Relaxed crystal structures

Fe8Co2Ga (C2/m), relaxed in r2SCAN:
{"group": "C2/m", "cell": {"a": 14.62, "b": 2.889, "c": 6.374, "beta": 105.85}, "sites": [["Fe", "4i", 0.0921, 0, 0.4491], ["Fe", "4i", 0.1817, 0, 0.9019], ["Fe", "4i", 0.3582, 0, 0.817], ["Fe", "4i", 0.4541, 0, 0.2804], ["Co", "4i", 0.2729, 0, 0.3661], ["Ga", "2a", 0, 0, 0]]}

Zr2Fe3Si (P63/mmc), relaxed in r2SCAN:
{"group": "P6_3/mmc", "cell": {"a": 4.982, "c": 8.166}, "sites": [["Zr", "4f", "1/3", "2/3", 0.0631], ["Fe", "6h", 0.8307, 0.6614, 0.25], ["Si", "2a", 0, 0, 0]]}

FeCo (Pm-3m), relaxed in r2SCAN:
{"group": "Pm-3m", "cell": {"a": 2.838}, "sites": [["Fe", "1a", 0, 0, 0], ["Co", "1b", 0.5, 0.5, 0.5]]}

Fe13Ga3 (Amm2), relaxed in r2SCAN:
{"group": "Amm2", "cell": {"a": 8.188, "b": 5.702, "c": 8.298}, "sites": [["Fe", "2a", 0, 0, 0], ["Fe", "2a", 0, 0, 0.4878], ["Fe", "2b", 0.5, 0, 0.0238], ["Fe", "4c", 0.253, 0, 0.7493], ["Fe", "4d", 0, 0.2341, 0.7438], ["Fe", "4e", 0.5, 0.2523, 0.2801], ["Fe", "8f", 0.2474, 0.2495, 0.9964], ["Ga", "2b", 0.5, 0, 0.5345], ["Ga", "4c", 0.2446, 0, 0.2435]]}

Fe9Ga (P4/mmm), relaxed in r2SCAN:
{"group": "P4/mmm", "cell": {"a": 2.939, "c": 13.819}, "sites": [["Ga", "1a", 0, 0, 0], ["Fe", "2h", 0.5, 0.5, 0.105], ["Fe", "2g", 0, 0, 0.1989], ["Fe", "2h", 0.5, 0.5, 0.3004], ["Fe", "2g", 0, 0, 0.3997], ["Fe", "1d", 0.5, 0.5, 0.5]]}

YNb2Fe9 (R-3m), relaxed in r2SCAN:
{"group": "R-3m", "cell": {"a": 4.954, "c": 23.734}, "sites": [["Y", "3a", 0, 0, 0], ["Nb", "6c", 0, 0, 0.1443], ["Fe", "3b", 0, 0, 0.5], ["Fe", "6c", 0, 0, 0.3332], ["Fe", "18h", 0.1655, 0.8345, 0.2477]]}

YMg2Fe9 (R-3m), relaxed in r2SCAN:
{"group": "R-3m", "cell": {"a": 5.046, "c": 23.952}, "sites": [["Y", "3a", 0, 0, 0], ["Mg", "6c", 0, 0, 0.1442], ["Fe", "3b", 0, 0, 0.5], ["Fe", "6c", 0, 0, 0.3327], ["Fe", "18h", 0.1673, 0.8327, 0.2491]]}
